Relaxed crystal structures

Ca2AgTaO6 (P21/m), relaxed in r2SCAN:
{"group": "P2_1/m", "cell": {"a": 5.888, "b": 7.518, "c": 5.967, "beta": 102.74}, "sites": [["Ag", "2a", 0, 0, 0], ["Ca", "2e", 0.035, 0.25, 0.5515], ["Ca", "2e", 0.526, 0.25, 0.0691], ["Ta", "2d", 0.5, 0, 0.5], ["O", "2e", 0.1098, 0.25, 0.9439], ["O", "2e", 0.395, 0.25, 0.4537], ["O", "4f", 0.2341, 0.5499, 0.6338], ["O", "4f", 0.3293, 0.5456, 0.1722]]}

Ca2MnGeO6 (P21/c), relaxed in r2SCAN:
{"group": "P2_1/n", "cell": {"a": 5.258, "b": 5.288, "c": 7.442, "beta": 89.97}, "sites": [["Mn", "2c", 0, 0.5, 0], ["Ge", "2b", 0.5, 0, 0], ["Ca", "4e", 0.9927, 0.037, 0.25], ["O", "4e", 0.0699, 0.4877, 0.2506], ["O", "4e", 0.7121, 0.286, 0.0365], ["O", "4e", 0.2132, 0.2128, 0.9637]]}

Ca2GeSiO6 (P21/c), relaxed in r2SCAN:
{"group": "P2_1/n", "cell": {"a": 5.17, "b": 5.16, "c": 7.298, "beta": 89.95}, "sites": [["Si", "2c", 0, 0.5, 0], ["Ge", "2b", 0.5, 0, 0], ["Ca", "4e", 0.9963, 0.021, 0.2498], ["O", "4e", 0.053, 0.4949, 0.2433], ["O", "4e", 0.7306, 0.2824, 0.0275], ["O", "4e", 0.2167, 0.2301, 0.9726]]}

Ca2AlAsO6 (P21/c), relaxed in r2SCAN:
{"group": "P2_1/n", "cell": {"a": 5.224, "b": 5.223, "c": 7.376, "beta": 89.96}, "sites": [["As", "2c", 0, 0.5, 0], ["Al", "2b", 0.5, 0, 0], ["Ca", "4e", 0.9952, 0.0251, 0.2501], ["O", "4e", 0.0584, 0.4926, 0.2453], ["O", "4e", 0.7267, 0.2827, 0.0304], ["O", "4e", 0.216, 0.226, 0.9697]]}

Ca2AlAsO6 (P21/c), relaxed in HSEsol:
{"group": "P2_1/n", "cell": {"a": 5.177, "b": 5.176, "c": 7.315, "beta": 89.96}, "sites": [["As", "2c", 0, 0.5, 0], ["Al", "2b", 0.5, 0, 0], ["Ca", "4e", 0.9955, 0.0247, 0.2501], ["O", "4e", 0.0567, 0.4927, 0.2445], ["O", "4e", 0.7272, 0.2838, 0.0294], ["O", "4e", 0.215, 0.2265, 0.9706]]}

Ca2AlVO6 (P21/c), relaxed in r2SCAN:
{"group": "P2_1/n", "cell": {"a": 5.245, "b": 5.264, "c": 7.419, "beta": 89.96}, "sites": [["V", "2c", 0, 0.5, 0], ["Al", "2b", 0.5, 0, 0], ["Ca", "4e", 0.9951, 0.0278, 0.2504], ["O", "4e", 0.0582, 0.4915, 0.2485], ["O", "4e", 0.7211, 0.2818, 0.0301], ["O", "4e", 0.2179, 0.2207, 0.9695]]}

Ca2AlVO6 (Cc), relaxed in r2SCAN:
{"group": "Cc", "cell": {"a": 10.549, "b": 10.604, "c": 9.101, "beta": 125.33}, "sites": [["V", "4a", 0.9995, 0.1126, 0.986], ["V", "4a", 0.2618, 0.8675, -0.003], ["Al", "4a", 0.5002, 0.1259, -0.0003], ["Al", "4a", 0.7461, 0.8741, 0.9947], ["Ca", "4a", 0.1255, 0.8758, 0.2459], ["Ca", "4a", 0.6218, 0.9008, 0.2505], ["Ca", "4a", 0.3876, 0.1376, 0.2484], ["Ca", "4a", 0.8661, 0.143, 0.2472], ["O", "4a", 0.3643, 0.0149, 0.0222], ["O", "4a", 0.8786, 0.0211, 0.0349], ["O", "4a", 0.1219, 0.23, 0.9755], ["O", "4a", 0.625, 0.2393, 0.9629], ["O", "4a", 0.0826, 0.9839, 0.9597], ["O", "4a", 0.5964, 0.9855, 0.9738], ["O", "4a", 0.4001, 0.2661, 0.0242], ["O", "4a", 0.9085, 0.2698, 0.0351], ["O", "4a", 0.1584, 0.1173, 0.251], ["O", "4a", 0.6469, 0.1244, 0.2481], ["O", "4a", 0.3417, 0.8735, 0.2409], ["O", "4a", 0.8448, 0.8672, 0.2541]]}

Ca2AlAsO6 (Cc), no spin, relaxed in r2SCAN:
{"group": "Cc", "cell": {"a": 10.478, "b": 10.486, "c": 9.063, "beta": 125.25}, "sites": [["As", "4a", 0.9995, 0.1256, 0.986], ["As", "4a", 0.2488, 0.8765, -0.015], ["Al", "4a", 0.5009, 0.1262, -0.0144], ["Al", "4a", 0.7501, 0.8739, 0.9843], ["Ca", "4a", 0.1211, 0.8777, 0.2329], ["Ca", "4a", 0.6233, 0.9009, 0.2353], ["Ca", "4a", 0.393, 0.139, 0.239], ["Ca", "4a", 0.8621, 0.1381, 0.2323], ["O", "4a", 0.3647, 0.011, 0.0109], ["O", "4a", 0.8855, 0.0214, 0.0232], ["O", "4a", 0.1243, 0.227, 0.963], ["O", "4a", 0.6305, 0.2401, 0.9445], ["O", "4a", 0.0852, 0.9793, 0.945], ["O", "4a", 0.6026, 0.9889, 0.9635], ["O", "4a", 0.3996, 0.2635, 0.0077], ["O", "4a", 0.9163, 0.2694, 0.0245], ["O", "4a", 0.1663, 0.1137, 0.2351], ["O", "4a", 0.6446, 0.1258, 0.235], ["O", "4a", 0.3398, 0.8699, 0.2248], ["O", "4a", 0.8507, 0.8703, 0.246]]}

Ca2MnAsO6 (Cc), relaxed in r2SCAN:
{"group": "Cc", "cell": {"a": 10.786, "b": 10.936, "c": 9.129, "beta": 126.19}, "sites": [["As", "4a", 0.9995, 0.1346, 0.986], ["As", "4a", 0.2406, 0.8795, 0.9767], ["Mn", "4a", 0.4996, 0.1266, 0.9765], ["Mn", "4a", 0.7519, 0.8733, 0.9817], ["Ca", "4a", 0.1183, 0.8939, 0.2254], ["Ca", "4a", 0.6231, 0.9056, 0.229], ["Ca", "4a", 0.3891, 0.1458, 0.2316], ["Ca", "4a", 0.865, 0.1444, 0.2245], ["O", "4a", 0.3625, 0.004, 0.0187], ["O", "4a", 0.8947, 0.0309, 0.0233], ["O", "4a", 0.1221, 0.2128, 0.948], ["O", "4a", 0.6449, 0.2384, 0.9336], ["O", "4a", 0.0833, 0.9678, 0.9357], ["O", "4a", 0.5937, 0.9857, 0.9465], ["O", "4a", 0.4106, 0.2671, 0.0151], ["O", "4a", 0.9319, 0.2714, 0.0235], ["O", "4a", 0.1742, 0.1099, 0.23], ["O", "4a", 0.6541, 0.1212, 0.2295], ["O", "4a", 0.3325, 0.8592, 0.2205], ["O", "4a", 0.8442, 0.8689, 0.2401]]}

Ca2AlVO6 (Cc), relaxed in r2SCANh:
{"group": "Cc", "cell": {"a": 10.529, "b": 10.58, "c": 9.087, "beta": 125.33}, "sites": [["V", "4a", 0.9995, 0.1121, 0.986], ["V", "4a", 0.2627, 0.8672, 0.9972], ["Al", "4a", 0.5008, 0.1259, 1.001], ["Al", "4a", 0.7468, 0.8741, 0.9961], ["Ca", "4a", 0.1273, 0.8745, 0.2473], ["Ca", "4a", 0.6221, 0.9006, 0.2524], ["Ca", "4a", 0.3885, 0.1366, 0.2498], ["Ca", "4a", 0.8665, 0.1434, 0.2486], ["O", "4a", 0.3646, 0.0146, 0.0233], ["O", "4a", 0.8798, 0.0217, 0.0363], ["O", "4a", 0.1224, 0.2296, 0.9784], ["O", "4a", 0.6266, 0.2401, 0.9661], ["O", "4a", 0.0834, 0.9844, 0.9624], ["O", "4a", 0.5983, 0.9857, 0.9768], ["O", "4a", 0.4, 0.266, 0.0251], ["O", "4a", 0.9087, 0.2699, 0.036], ["O", "4a", 0.1591, 0.1177, 0.2541], ["O", "4a", 0.6467, 0.1247, 0.2498], ["O", "4a", 0.3435, 0.874, 0.2423], ["O", "4a", 0.8463, 0.8674, 0.2563]]}

Ca2AlVO6 (I41/a), relaxed in r2SCAN:
{"group": "I4_1/a", "origin": 2, "cell": {"a": 12.431, "c": 12.448}, "sites": [["Ca", "16f", 0.1203, 0.0005, 0.7536], ["Ca", "8e", 0, 0.25, 0.3754], ["Ca", "8d", 0, 0, 0.5], ["Al", "8c", 0, 0, 0], ["Al", "4b", 0, 0.25, 0.625], ["Al", "4a", 0, 0.25, 0.125], ["V", "16f", 0.1287, 0.0139, 0.2399], ["O", "16f", 0.0378, 0.0627, 0.3289], ["O", "16f", 0.0489, 0.957, 0.1425], ["O", "16f", 0.224, 0.1064, 0.1938], ["O", "16f", 0.2087, 0.9228, 0.3018], ["O", "16f", 0.9305, 0.1656, 0.5307], ["O", "16f", 0.8933, 0.212, 0.2165]]}

Ca2AlVO6 (P21), relaxed in r2SCAN:
{"group": "P2_1", "cell": {"a": 5.251, "b": 7.536, "c": 5.235, "beta": 89.93}, "sites": [["V", "2a", 0.501, 0.025, 0.005], ["Al", "2a", 0.0006, 0.0033, 0.4996], ["Ca", "2a", 0.0232, 0.2594, 0.9994], ["Ca", "2a", 0.5331, 0.2595, 0.5117], ["O", "2a", 0.492, 0.2496, 0.0668], ["O", "2a", 0.9896, 0.2521, 0.4426], ["O", "2a", 0.2869, 0.0335, 0.7245], ["O", "2a", 0.7163, 0.9702, 0.2731], ["O", "2a", 0.2253, 0.9706, 0.2131], ["O", "2a", 0.7771, 0.0326, 0.7857]]}
